Relaxed structures: P-3m1 MgBr2(0001) on R-3m NiCl2(0001)

3 cells of MgBr2(0001) on 4 of NiCl2(0001), with [01-10] along [2-1-10]; the film is strained by +4.1% and +4.1% in the plane and −2.6% along its normal. The learned potential PET-MAD placed the film on the substrate, for up to three pairs of terminations. DFT then relaxed up to 6 Å on each side of the interface, with the rest of the substrate held and the rest of the film rigid, and the same atoms of each slab alone.

The interface (18 Br, 32 Cl, 9 Mg and 16 Ni atoms), relaxed in r2SCAN+rVV10:
75
Lattice="6.8919 0 0 -3.4459 5.9685 0 0 0 51.84" pbc="T T F"
Cl 0 1.99 6.788
Cl 3.446 1.99 6.788
Cl -1.723 4.974 6.788
Cl 1.723 4.974 6.788
Ni 0 0 8.107
Ni 3.446 0 8.107
Ni -1.723 2.984 8.107
Ni 1.723 2.984 8.107
Cl 1.723 0.995 9.425
Cl 5.169 0.995 9.425
Cl 0 3.979 9.425
Cl 3.446 3.979 9.425
Cl 0 0 12.486
Cl 3.446 0 12.486
Cl -1.723 2.984 12.486
Cl 1.723 2.984 12.486
Ni 1.723 0.995 13.805
Ni 5.169 0.995 13.805
Ni 0 3.979 13.805
Ni 3.446 3.979 13.805
Cl 0 1.99 15.124
Cl 3.446 1.99 15.124
Cl -1.723 4.974 15.124
Cl 1.723 4.974 15.124
Cl 1.723 0.995 18.184
Cl 5.169 0.995 18.184
Cl 0 3.979 18.184
Cl 3.446 3.979 18.184
Ni 0 1.99 19.503
Ni 3.446 1.99 19.503
Ni -1.723 4.974 19.503
Ni 1.723 4.974 19.503
Cl 0 0 20.822
Cl 3.446 0 20.822
Cl -1.723 2.984 20.822
Cl 1.723 2.984 20.822
Cl 0.002 1.989 23.884
Cl 3.444 1.99 23.884
Cl -1.724 4.975 23.884
Cl 1.723 4.972 23.885
Ni 0 0.002 25.204
Ni -1.722 2.985 25.201
Ni 1.725 2.983 25.207
Ni -0.002 5.967 25.204
Cl 1.722 0.994 26.532
Cl 5.162 0.996 26.518
Cl 0.004 3.974 26.525
Cl 3.45 3.984 26.524
Br 6.074 0.939 29.985
Br 2.609 2.925 29.971
Br -0.837 4.925 29.973
Mg 3.76 0.941 31.418
Mg 0.319 2.93 31.422
Mg 3.765 4.919 31.423
Br 1.47 0.94 32.872
Br 4.91 2.928 32.863
Br 1.465 4.918 32.864
Br 6.052 0.934 36.081
Br 2.606 2.924 36.081
Br -0.84 4.913 36.081
Mg 3.756 0.935 37.522
Mg 0.31 2.924 37.522
Mg 3.756 4.914 37.522
Br 1.458 0.934 38.965
Br 4.904 2.923 38.965
Br 1.458 4.913 38.965
Br 6.05 0.934 42.167
Br 2.604 2.924 42.167
Br -0.842 4.913 42.167
Mg 3.751 0.935 43.607
Mg 0.305 2.925 43.607
Mg 3.751 4.914 43.607
Br 1.455 0.933 45.056
Br 4.901 2.923 45.056
Br 1.455 4.912 45.056

The strained slab of P-3m1 MgBr2(0001) alone (18 Br and 9 Mg atoms), relaxed in r2SCAN+rVV10:
27
Lattice="6.8919 0 0 -3.4459 5.9685 0 0 0 28.8" pbc="T T F"
Br 6.048 0.935 6.857
Br 2.603 2.924 6.857
Br -0.843 4.914 6.857
Mg 3.75 0.937 8.306
Mg 0.304 2.926 8.306
Mg 3.75 4.916 8.306
Br 1.454 0.935 9.747
Br 4.9 2.924 9.747
Br 1.454 4.914 9.747
Br 6.05 0.933 12.969
Br 2.604 2.923 12.969
Br -0.842 4.912 12.969
Mg 3.754 0.934 14.41
Mg 0.308 2.923 14.41
Mg 3.754 4.913 14.41
Br 1.456 0.933 15.852
Br 4.902 2.922 15.852
Br 1.456 4.912 15.852
Br 6.048 0.933 19.054
Br 2.602 2.923 19.054
Br -0.844 4.912 19.054
Mg 3.749 0.934 20.495
Mg 0.303 2.924 20.495
Mg 3.749 4.913 20.495
Br 1.453 0.933 21.943
Br 4.899 2.922 21.943
Br 1.453 4.912 21.943
